Relaxed surfaces of ThZr5C4N2 (P21/m)

Miller indices refer to the conventional cell with roughly a = 6.8 Å, b = 3.4 Å, c = 14.6 Å, beta = 90.7°. A slab's termination, or an adsorbate's site, needn't be the most stable one. Unless it was free, the lattice is the bulk crystal's, which may come from another functional.

A (001) slab (8 C, 4 N, 2 Th and 10 Zr atoms), relaxed in r2SCAN:
24
Lattice="3.3505 0 0 0 6.7578 0 0 0 27.6378" pbc="T T F"
Th 0.838 0.856 7.802
N 2.513 2.672 7.96
N 2.513 5.797 7.961
Zr 0.838 4.235 8.141
C 0.838 0.855 10.209
C 0.838 4.234 10.269
Zr 2.513 2.539 10.376
Zr 2.513 5.929 10.378
C 2.513 2.543 12.631
C 2.513 5.925 12.636
Zr 0.838 0.856 12.673
Zr 0.838 4.233 12.674
C 0.838 0.854 15.002
Zr 2.513 2.545 14.964
C 0.838 4.236 15.007
Zr 2.513 5.923 14.964
Zr 0.838 0.85 17.26
Zr 0.838 4.24 17.261
C 2.513 2.544 17.368
C 2.513 5.924 17.429
Zr 2.513 2.544 19.496
N 0.838 0.982 19.677
N 0.838 4.107 19.678
Th 2.513 5.923 19.836

A (210) slab (40 C, 20 N, 10 Th and 50 Zr atoms), relaxed in r2SCAN:
120
Lattice="9.5168 0 0 -0.0149 14.5087 0 0 0 25.3707" pbc="T T F"
Th 9.459 13.185 7.692
Th 2.483 1.293 7.753
N 9.426 1.212 7.916
N 7.022 13.194 7.944
N 4.831 1.363 7.998
Zr 7.042 1.493 8.026
C 2.389 3.713 7.962
C 7.133 3.671 7.959
C 0.005 6.057 7.986
C 4.765 6.077 7.996
C 7.136 8.442 7.995
C 2.388 8.453 7.997
C -0.003 10.787 7.951
C 4.748 10.846 7.989
N 2.461 13.215 7.968
Zr 4.771 3.83 8.085
Zr 9.512 3.824 8.077
Zr 2.386 6.111 8.081
Zr 7.145 6.108 8.085
Zr 0.006 8.41 8.086
Zr 4.76 8.407 8.091
Zr 2.393 10.706 8.086
Zr 7.114 10.68 8.093
Zr 4.738 13.024 8.052
N 7.027 1.382 10.115
N 4.638 13.247 10.136
N 2.485 1.231 10.204
N 0.112 13.176 10.193
Th 0.045 1.237 10.323
Zr 4.726 1.411 10.301
C 0.017 3.733 10.279
C 4.754 3.691 10.283
Zr 2.39 3.78 10.335
C 2.392 6.066 10.305
C 7.148 6.073 10.305
C 0.014 8.445 10.308
C 4.765 8.442 10.31
Zr 0.018 10.759 10.336
C 2.383 10.839 10.284
C 7.146 10.777 10.295
Zr 2.358 13.125 10.284
Th 7.133 13.264 10.336
Zr 7.141 3.782 10.356
Zr 0.014 6.103 10.369
Zr 4.769 6.091 10.371
Zr 2.385 8.417 10.37
Zr 7.155 8.412 10.377
Zr 4.758 10.713 10.376
N 4.66 1.379 12.519
N 2.295 13.28 12.526
Th 7.181 1.218 12.695
Zr 2.397 1.348 12.674
C 2.387 3.641 12.682
Zr 4.756 3.736 12.662
C 7.17 3.706 12.674
Zr 0.041 3.761 12.696
C 0.028 6.054 12.686
Zr 2.403 6.071 12.684
C 4.774 6.062 12.683
Zr 7.16 6.087 12.684
Zr 0.022 8.43 12.687
C 2.396 8.447 12.685
Zr 4.781 8.415 12.687
C 7.168 8.44 12.688
Zr 2.384 10.741 12.675
C 4.772 10.795 12.697
Zr 7.185 10.765 12.708
C 0.037 10.861 12.689
Zr 0.028 13.154 12.697
Th 4.761 13.284 12.675
N 0.13 1.222 12.845
N 7.281 13.122 12.852
Th 4.808 1.238 15.035
Zr 2.406 3.743 15.034
Zr 7.183 3.788 14.995
Zr 0.04 6.084 15.001
Zr 4.787 6.089 14.994
Zr 2.41 8.399 15.002
Zr 7.173 8.41 15
Zr 0.034 10.722 15.036
Zr 4.8 10.72 15.015
Th 2.38 13.264 15.048
Zr 0.067 1.376 15.087
C 0.042 3.662 15.086
C 4.795 3.724 15.076
C 2.41 6.057 15.063
C 7.176 6.06 15.06
C 0.033 8.435 15.066
C 4.793 8.429 15.066
C 2.407 10.769 15.092
C 7.187 10.811 15.088
Zr 7.215 13.091 15.07
N 2.313 1.325 15.178
N 7.304 1.254 15.235
N 9.457 13.271 15.167
N 4.915 13.119 15.256
Zr 7.203 1.478 17.319
Zr 0.032 3.796 17.285
Zr 4.827 3.822 17.278
Zr 2.419 6.092 17.285
Zr 7.182 6.095 17.28
Zr 0.038 8.39 17.29
Zr 4.797 8.393 17.285
Zr 2.43 10.678 17.294
Zr 7.171 10.672 17.286
Zr 4.899 13.009 17.345
N 4.919 1.308 17.426
N 9.48 1.286 17.402
C 2.428 3.715 17.419
C 7.193 3.656 17.382
C 0.036 6.048 17.373
C 4.805 6.06 17.376
C 2.42 8.445 17.384
C 7.176 8.425 17.375
C 0.036 10.788 17.408
C 4.809 10.83 17.412
N 7.11 13.138 17.372
N 2.515 13.289 17.454
Th 9.458 13.208 17.617
Th 2.482 1.316 17.679

A (211) slab (40 C, 20 N, 10 Th and 50 Zr atoms), relaxed in r2SCAN:
120
Lattice="9.5168 0 0 2.3442 14.7049 0 0 0 27.141" pbc="T T F"
Th 4.825 2.086 7.679
N 2.25 2.201 7.912
N 7.169 2.201 7.972
Zr 9.44 2.299 7.979
C 4.747 4.295 8.295
C 9.485 4.335 8.336
Zr 2.355 4.386 8.453
Zr 7.121 4.423 8.473
C 2.364 6.627 8.749
C 7.124 6.646 8.759
Zr 4.742 6.654 8.846
Zr 9.508 6.662 8.855
C 4.75 8.932 9.171
C 9.497 8.94 9.168
Zr 2.372 8.902 9.251
Zr 7.121 8.901 9.256
C 2.365 11.223 9.503
Zr 9.468 11.13 9.639
C 7.114 11.278 9.561
Zr 4.773 11.151 9.65
Th 2.329 13.553 9.682
N 4.828 13.503 9.943
N 9.398 13.54 9.882
N 4.849 1.457 9.998
N 9.383 1.603 9.985
Zr 7.101 13.415 9.967
Th 2.403 1.346 10.081
Zr 7.089 1.633 10.159
C 2.377 3.873 10.607
C 7.11 3.865 10.609
Zr 4.737 3.937 10.678
Zr 9.506 3.963 10.708
C 4.75 6.203 11.026
C 9.509 6.221 11.033
Zr 2.376 6.236 11.098
Zr 7.124 6.232 11.104
C 2.376 8.543 11.442
C 7.127 8.545 11.446
Zr 4.746 8.512 11.501
Zr 9.518 8.51 11.505
C 4.755 10.902 11.844
C 9.508 10.855 11.83
Zr 2.388 10.823 11.888
Zr 7.122 10.774 11.902
N 7.015 13.327 12.079
N 2.481 13.17 12.157
Zr 4.726 13.171 12.23
Th 9.498 13.315 12.253
N 7.023 1.2 12.374
Th 9.538 1.025 12.533
N 2.472 0.973 12.634
Zr 4.748 1.133 12.581
C 4.741 3.411 12.935
Zr 7.109 3.504 12.941
C 9.527 3.472 12.945
Zr 2.397 3.518 12.962
C 2.386 5.783 13.359
Zr 4.758 5.799 13.365
C 7.131 5.791 13.36
Zr 9.519 5.818 13.369
Zr 2.385 8.131 13.776
C 4.757 8.147 13.782
Zr 7.141 8.112 13.772
C 9.528 8.139 13.781
Zr 4.746 10.413 14.179
Zr 9.551 10.426 14.2
C 2.402 10.519 14.206
C 7.133 10.458 14.196
N 4.671 12.958 14.507
Zr 2.394 12.798 14.56
Th 7.121 12.905 14.608
N 9.636 12.73 14.767
Th 7.162 0.615 14.888
Zr 2.417 0.759 14.911
N 4.662 0.76 14.984
N 0.128 0.603 15.062
Zr 9.537 3.157 15.239
C 2.388 3.028 15.297
Zr 4.755 3.108 15.253
C 7.152 3.075 15.311
Zr 2.397 5.418 15.64
Zr 7.142 5.42 15.636
C 4.766 5.387 15.699
C 9.532 5.385 15.695
Zr 4.766 7.694 16.043
Zr 9.536 7.699 16.037
C 2.393 7.728 16.115
C 7.151 7.709 16.108
Zr 7.154 9.967 16.433
Zr 2.406 9.994 16.463
C 4.766 10.058 16.534
C 9.55 10.065 16.532
Zr 9.57 12.297 16.982
N 2.294 12.474 17.143
Th 4.739 12.585 17.06
N 2.315 0.427 17.198
Zr 9.559 0.516 17.174
N 7.277 12.327 17.156
N 7.261 0.39 17.259
Th 4.814 0.377 17.459
Zr 2.37 2.78 17.491
Zr 7.192 2.8 17.502
C 4.777 2.707 17.638
C 9.545 2.652 17.58
Zr 4.771 5.028 17.89
Zr 9.539 5.03 17.885
C 2.393 4.998 17.97
C 7.162 4.99 17.973
Zr 2.401 7.277 18.295
Zr 7.152 7.268 18.286
C 4.779 7.303 18.392
C 9.536 7.285 18.382
Zr 4.788 9.544 18.688
Zr 9.538 9.507 18.668
C 2.396 9.635 18.846
C 7.175 9.595 18.805
Zr 7.22 11.631 19.162
N 4.893 11.729 19.229
N 9.491 11.729 19.169
Th 2.317 11.844 19.462

A (21-1) slab (40 C, 20 N, 10 Th and 50 Zr atoms), relaxed in r2SCAN:
120
Lattice="9.5168 0 0 -2.374 14.7001 0 0 0 27.1452" pbc="T T F"
Th 0.073 12.573 7.691
N 7.012 12.48 7.89
Zr 4.678 12.424 7.968
N 2.432 12.502 7.977
C 0.01 10.388 8.286
C 4.738 10.38 8.351
Zr 2.397 10.281 8.482
Zr 7.111 10.314 8.454
C 2.386 8.069 8.767
C 7.138 8.071 8.752
Zr 4.768 8.046 8.861
Zr -0.001 8.057 8.85
C 0.001 5.778 9.159
Zr 2.382 5.811 9.249
C 4.765 5.777 9.174
Zr 7.145 5.811 9.253
C 2.392 3.491 9.531
C 7.121 3.452 9.53
Zr -0.019 3.564 9.627
Zr 4.771 3.591 9.645
Th 2.471 1.132 9.696
N -0.107 1.214 9.854
Zr 7.057 1.347 9.937
N 4.829 1.203 9.957
N 4.638 13.184 9.958
Th 7.107 13.348 10.043
N 0.133 13.156 10.063
Zr 2.386 13.072 10.164
C 2.387 10.847 10.62
C 7.147 10.831 10.603
Zr 4.771 10.729 10.721
Zr 0.007 10.79 10.68
C 0.012 8.499 11.029
C 4.769 8.487 11.039
Zr 2.384 8.466 11.109
Zr 7.157 8.48 11.102
C 2.391 6.154 11.446
C 7.146 6.171 11.442
Zr 0.01 6.205 11.496
Zr 4.77 6.189 11.51
C 4.751 3.814 11.841
C 0.015 3.858 11.822
Zr 2.391 3.91 11.878
Zr 7.135 3.918 11.894
N 7.024 1.54 12.044
N 2.492 1.384 12.141
Zr 4.724 1.556 12.206
Th 0.049 1.403 12.268
N 2.3 13.638 12.384
Zr 0.04 13.552 12.509
Th 4.757 13.672 12.531
N 7.284 13.586 12.67
C 0.033 11.295 12.941
Zr 2.386 11.163 12.964
C 4.778 11.226 12.961
Zr 7.188 11.219 12.961
Zr 0.02 8.902 13.364
C 2.398 8.909 13.365
Zr 4.785 8.878 13.375
C 7.167 8.912 13.361
C 0.027 6.556 13.78
Zr 2.405 6.563 13.781
C 4.774 6.553 13.784
Zr 7.156 6.587 13.77
C 2.391 4.17 14.204
Zr 4.753 4.246 14.184
C 7.163 4.239 14.184
Zr 0.039 4.303 14.181
N 4.658 1.879 14.475
Th 7.185 1.794 14.614
Zr 2.385 1.914 14.636
N 0.124 1.828 14.761
Zr 7.217 13.91 14.94
Th 2.376 14.063 14.878
N -0.067 14.081 15.004
N 4.917 13.926 15.102
Zr 4.807 11.548 15.251
Zr 0.033 11.556 15.267
C 2.409 11.607 15.324
C 7.191 11.651 15.304
Zr 2.414 9.261 15.65
Zr 7.171 9.277 15.636
C 0.033 9.311 15.699
C 4.796 9.295 15.703
Zr 0.041 6.999 16.036
Zr 4.784 6.985 16.043
C 2.412 6.967 16.116
C 7.172 6.979 16.106
Zr 7.17 4.737 16.425
C 0.038 4.619 16.525
C 4.794 4.634 16.542
Zr 2.418 4.675 16.465
Zr 0.039 2.394 16.981
Th 4.834 2.118 17.102
N 2.291 2.309 17.082
N 7.304 2.282 17.188
Zr 4.884 14.118 17.208
N 7.113 14.262 17.188
N 2.532 14.251 17.291
Th -0.046 14.334 17.449
Zr 2.443 11.901 17.518
Zr 7.171 11.875 17.5
C 0.033 11.974 17.614
C 4.82 12.014 17.615
Zr 0.043 9.655 17.897
Zr 4.797 9.655 17.892
C 2.424 9.688 17.986
C 7.176 9.688 17.972
Zr 2.426 7.408 18.295
Zr 7.173 7.42 18.284
C 0.039 7.397 18.378
C 4.804 7.394 18.393
Zr 0.028 5.184 18.663
Zr 4.83 5.151 18.692
C 7.204 5.085 18.794
C 2.414 5.077 18.859
N -0.007 2.963 19.168
Zr 7.263 3.041 19.177
N 4.929 2.985 19.256
Th 2.351 2.893 19.455

A (212) slab (40 C, 20 N, 10 Th and 50 Zr atoms), relaxed in r2SCAN:
120
Lattice="9.5168 0 0 4.7033 15.2737 0 0 0 28.5416" pbc="T T F"
Th 7.195 3.415 7.716
N 4.624 3.442 7.955
N 9.54 3.468 8.021
Zr 2.27 3.554 8.031
C 7.116 5.525 8.608
C 2.332 5.536 8.658
Zr 4.711 5.565 8.79
Zr 9.494 5.639 8.802
C 4.726 7.709 9.466
C 9.488 7.745 9.483
Zr 7.099 7.739 9.566
Zr 11.876 7.743 9.576
Th 4.758 2.346 9.95
N 7.206 2.598 9.924
N 2.241 2.654 9.915
Zr 9.461 2.729 10.105
C 7.112 9.931 10.242
C 11.858 9.941 10.246
Zr 4.736 9.886 10.325
Zr 9.48 9.893 10.334
C 4.738 4.656 10.826
C 9.477 4.745 10.854
Zr 7.092 4.769 10.933
Zr 2.362 4.785 10.968
C 4.724 12.11 10.961
C 9.483 12.171 11.029
Zr 7.143 12.045 11.093
Zr 11.825 12.011 11.073
Th 4.681 14.401 11.466
C 2.356 6.946 11.646
C 7.108 6.937 11.637
Zr 4.738 6.954 11.717
Zr 9.485 6.964 11.721
N 7.192 14.299 11.708
N 11.763 14.426 11.694
Zr 9.466 14.235 11.787
N 9.375 1.681 12.098
Th 2.386 1.475 12.186
Zr 7.108 1.672 12.323
N 4.838 1.494 12.356
C 4.738 9.165 12.432
C 9.488 9.181 12.442
Zr 7.108 9.147 12.487
Zr 11.877 9.132 12.489
C 7.109 3.841 13.063
C 2.364 3.874 13.069
Zr 4.747 3.937 13.115
Zr 9.482 3.971 13.107
Zr 4.75 11.342 13.234
C 7.118 11.427 13.21
C 11.869 11.375 13.185
Zr 9.48 11.312 13.256
C 4.745 6.13 13.871
C 9.493 6.142 13.876
Zr 2.368 6.169 13.891
Zr 7.111 6.16 13.885
N 4.83 13.605 13.908
N 9.384 13.787 13.886
Zr 7.087 13.606 13.957
Th 11.858 13.718 14.009
Th 9.519 0.812 14.532
Zr 4.774 0.924 14.584
N 7.031 0.926 14.634
N 2.477 0.743 14.656
Zr 4.75 8.37 14.656
C 7.116 8.401 14.671
Zr 9.493 8.361 14.651
C 11.885 8.389 14.665
C 4.743 3.103 15.331
Zr 2.381 3.218 15.286
Zr 7.111 3.188 15.307
C 9.509 3.155 15.356
Zr 7.114 10.593 15.426
Zr 11.896 10.559 15.434
C 4.752 10.689 15.478
C 9.497 10.656 15.473
C 2.373 5.349 16.099
Zr 4.753 5.383 16.054
C 7.123 5.365 16.109
Zr 9.5 5.398 16.052
Zr 4.753 12.858 16.219
N 7.023 13.036 16.186
N 12.003 12.849 16.444
Th 9.475 13.055 16.356
N 0.098 0.104 16.848
N 4.669 0.231 16.834
Zr 2.395 0.295 16.754
Zr 2.376 7.567 16.82
Zr 7.123 7.576 16.824
C 4.753 7.593 16.905
C 9.505 7.584 16.896
Th 7.18 0.129 17.076
Zr 4.718 2.486 17.448
C 2.378 2.359 17.512
Zr 9.553 2.519 17.468
C 7.138 2.421 17.581
Zr 9.499 9.745 17.573
Zr 4.769 9.761 17.608
C 11.901 9.785 17.688
C 7.123 9.874 17.715
Zr 2.381 4.637 18.208
Zr 7.125 4.644 18.217
C 4.749 4.6 18.3
C 9.52 4.59 18.296
Zr 11.917 11.802 18.436
N 4.655 11.932 18.617
N 9.62 11.876 18.627
Th 7.103 12.184 18.592
Zr 4.762 6.791 18.976
Zr 9.502 6.787 18.966
C 2.373 6.785 19.059
C 7.135 6.821 19.075
Zr 11.884 8.891 19.739
Zr 7.15 8.965 19.751
C 4.745 9.005 19.934
C 9.529 8.995 19.883
Zr 9.591 10.977 20.511
N 11.837 11.063 20.52
N 7.237 11.089 20.586
Th 4.666 11.115 20.825

A (21-2) slab (40 C, 20 N, 10 Th and 50 Zr atoms), relaxed in r2SCAN:
120
Lattice="9.5168 0 0 -4.7331 15.2645 0 0 0 28.5784" pbc="T T F"
Th -2.272 12.595 7.737
Zr 2.322 12.442 8.04
N 0.074 12.546 8.031
N 4.677 12.539 7.955
C -2.345 10.484 8.62
C 2.384 10.462 8.672
Zr 0.031 10.371 8.819
Zr 4.767 10.425 8.798
C 0.027 8.271 9.495
C 4.781 8.285 9.484
Zr -2.364 8.269 9.58
Zr 2.414 8.262 9.594
N 2.29 13.342 9.923
N -2.244 13.415 9.965
Th 4.803 13.593 9.974
Zr -0.002 13.299 10.105
Zr 0.022 6.122 10.34
C 2.408 6.072 10.269
C 7.154 6.081 10.251
Zr 4.782 6.121 10.352
C 4.798 11.326 10.838
Zr -2.348 11.235 10.95
C 0.019 11.272 10.868
C 0.029 3.911 11.012
C 4.756 3.854 11.013
Zr 2.407 11.215 10.985
Zr 2.417 3.998 11.108
Zr 7.123 3.981 11.087
Th 0.104 1.608 11.556
N 7.047 1.702 11.672
Zr 0.032 9.041 11.738
C -2.352 9.073 11.652
C 2.415 9.054 11.666
Zr 4.791 9.057 11.734
N 2.47 1.651 11.785
Zr 4.686 1.818 11.756
N -0.072 14.461 12.056
Th 2.369 14.512 12.174
Zr -2.293 14.327 12.289
N 4.934 14.429 12.395
C 0.032 6.829 12.457
C 4.785 6.844 12.454
Zr 2.413 6.865 12.514
Zr 7.164 6.88 12.497
Zr 0.042 12.003 13.14
C 2.42 12.12 13.09
Zr 4.817 12.084 13.122
C -2.321 12.178 13.075
C 2.393 4.585 13.236
C 7.166 4.642 13.196
Zr 0.033 4.692 13.246
Zr 4.768 4.686 13.281
N 4.664 2.361 13.837
N 0.125 2.267 13.937
Zr -2.341 9.846 13.903
Zr 2.429 9.834 13.908
C 0.041 9.863 13.896
C 4.807 9.876 13.886
Th 7.2 2.312 14.027
Zr 2.357 2.419 13.985
Zr -4.651 15.064 14.593
N -2.418 15.216 14.642
Th 0.023 15.17 14.552
C -2.334 7.62 14.682
Zr 0.048 7.636 14.676
C 2.416 7.607 14.692
Zr 4.794 7.649 14.67
N 2.559 15.122 14.742
Zr -2.327 12.791 15.333
Zr 2.455 12.796 15.297
C 4.83 12.897 15.342
Zr 7.181 5.479 15.438
C 0.058 12.841 15.382
C 0.028 5.304 15.503
Zr 2.406 5.398 15.456
C 4.803 5.363 15.488
Zr 0.059 10.602 16.081
C 2.438 10.638 16.125
Zr 4.81 10.617 16.064
C -2.326 10.654 16.122
N 2.289 3.053 16.183
Zr 0 3.155 16.29
Th 4.854 2.971 16.405
N 7.295 3.021 16.522
Zr 7.271 0.4 16.823
N -0.031 0.567 16.793
Zr -2.325 8.441 16.84
Zr 2.432 8.425 16.844
N 4.909 0.516 16.906
C 0.058 8.409 16.927
C 4.808 8.428 16.913
Th 2.336 0.61 17.023
Zr 0.1 13.501 17.491
Zr 4.806 13.484 17.47
Zr 0.055 6.248 17.629
Zr 4.816 6.268 17.593
C -2.323 13.572 17.566
C 2.467 13.629 17.566
C 2.425 6.157 17.74
C 7.204 6.211 17.71
Zr -2.316 11.361 18.238
Zr 2.441 11.362 18.227
C 0.069 11.401 18.327
C 4.815 11.41 18.309
Zr 7.225 4.183 18.473
Th 2.42 3.889 18.604
N -0.05 4.067 18.613
N 4.933 4.14 18.656
Zr 0.07 9.213 18.999
Zr 4.809 9.221 18.984
C -2.321 9.212 19.083
C 2.442 9.197 19.095
Zr 2.456 7.057 19.78
Zr 7.193 7.111 19.76
C 4.839 7.02 19.906
C 0.051 6.999 19.958
N 7.149 4.937 20.547
Zr 4.901 5.04 20.538
N 2.546 4.944 20.624
Th -0.022 4.887 20.842
